Relaxed structures: P-6m2 NbN(10-10) on P63mc InN(11-20)

4 cells of NbN(10-10) on 1 of InN(11-20), with [0001] along [0001]; the film is strained by +4.0% and −0.4% in the plane and −1.0% along its normal. The learned potential PET-MAD placed the film on the substrate, for up to three pairs of terminations. DFT then relaxed up to 6 Å on each side of the interface, with the rest of the substrate held and the rest of the film rigid, and the same atoms of each slab alone.

The interface (26 In, 46 N and 20 Nb atoms), relaxed in r2SCAN+rVV10:
92
Lattice="5.723 0 0 0 6.1322 0 0 0 48" pbc="T T F"
N 0.712 1.997 6.976
N 3.573 4.13 6.979
In 2.737 2.245 7.225
In 5.599 3.882 7.228
In 0.01 0.993 8.728
In 2.872 5.137 8.73
N 3.57 1.031 8.773
N 0.709 5.1 8.774
N 0.695 2.032 10.53
N 3.556 4.099 10.53
In 2.865 2.053 10.567
In 0.003 4.077 10.568
In 0.011 1.022 12.309
N 3.566 1.022 12.309
N 0.705 5.11 12.309
In 2.872 5.11 12.309
N 0.705 2.044 14.079
In 2.872 2.044 14.079
In 0.011 4.088 14.079
N 3.566 4.088 14.079
In 0.011 1.022 15.849
N 3.566 1.022 15.849
N 0.705 5.11 15.849
In 2.872 5.11 15.849
N 0.705 2.044 17.62
In 2.872 2.044 17.62
In 0.011 4.088 17.62
N 3.566 4.088 17.62
In 0.011 1.022 19.39
N 3.566 1.022 19.39
N 0.705 5.11 19.39
In 2.872 5.11 19.39
N 0.705 2.044 21.16
In 2.872 2.044 21.16
In 0.011 4.088 21.16
N 3.566 4.088 21.16
In 0.011 1.022 22.93
N 3.566 1.022 22.93
N 0.705 5.11 22.93
In 2.872 5.11 22.93
N 0.696 2.002 24.748
In 2.862 2.056 24.674
In 0.01 4.051 24.671
N 3.571 4.089 24.69
N 3.596 1.044 26.431
In 2.855 5.172 26.391
N 0.709 5.051 26.481
In 0.026 0.957 26.557
In 0.035 3.85 28.1
N 3.602 4.205 28.134
In 2.866 2.034 28.183
N 0.753 1.905 28.345
Nb 3.53 4.675 30.048
N 2.17 0.082 30.354
N 4.994 0.076 30.369
N 5.055 3.281 30.427
N 2.131 3.27 30.46
Nb 3.599 1.488 30.945
Nb 0.722 1.679 30.876
Nb 0.716 4.735 31.169
N 2.179 1.679 32.7
N 5.02 1.693 32.7
N 2.089 4.765 32.874
N 5.096 4.764 32.882
Nb 3.595 0.149 33.54
Nb 3.595 3.26 33.535
Nb 0.735 0.159 33.592
Nb 0.733 3.226 33.589
N 2.165 0.159 35.252
N 5.026 0.159 35.252
N 2.165 3.225 35.252
N 5.026 3.225 35.252
Nb 0.733 1.691 36.085
Nb 3.595 1.691 36.085
Nb 0.733 4.757 36.085
Nb 3.595 4.757 36.085
N 2.162 1.692 37.777
N 5.023 1.692 37.777
N 2.162 4.758 37.777
N 5.023 4.758 37.777
Nb 0.733 0.158 38.624
Nb 3.595 0.158 38.624
Nb 0.733 3.224 38.624
Nb 3.595 3.224 38.624
N 2.163 0.156 40.323
N 5.024 0.156 40.323
N 2.163 3.222 40.323
N 5.024 3.222 40.323
Nb 0.733 1.689 41.087
Nb 3.595 1.689 41.087
Nb 0.733 4.755 41.087
Nb 3.595 4.755 41.087

The strained slab of P-6m2 NbN(10-10) alone (20 N and 20 Nb atoms), relaxed in r2SCAN+rVV10:
40
Lattice="5.723 0 0 0 6.1322 0 0 0 24" pbc="T T F"
N 2.187 0.084 6.704
N 5.048 0.084 6.704
N 2.187 3.15 6.704
N 5.048 3.15 6.704
Nb 0.756 1.617 7.266
Nb 3.617 1.617 7.266
Nb 0.756 4.683 7.266
Nb 3.617 4.683 7.266
N 2.187 1.617 9.022
N 5.048 1.617 9.022
N 2.187 4.683 9.022
N 5.048 4.683 9.022
Nb 0.756 0.084 9.837
Nb 3.617 0.084 9.837
Nb 0.756 3.15 9.837
Nb 3.617 3.15 9.837
N 2.187 0.084 11.529
N 5.048 0.084 11.529
N 2.187 3.15 11.529
N 5.048 3.15 11.529
Nb 0.755 1.617 12.362
Nb 3.617 1.617 12.362
Nb 0.755 4.683 12.362
Nb 3.617 4.683 12.362
N 2.184 1.617 14.054
N 5.045 1.617 14.054
N 2.184 4.683 14.054
N 5.045 4.683 14.054
Nb 0.755 0.083 14.901
Nb 3.617 0.083 14.901
Nb 0.755 3.149 14.901
Nb 3.617 3.149 14.901
N 2.185 0.081 16.6
N 5.046 0.081 16.6
N 2.185 3.148 16.6
N 5.046 3.148 16.6
Nb 0.755 1.615 17.364
Nb 3.616 1.615 17.364
Nb 0.755 4.681 17.364
Nb 3.616 4.681 17.364
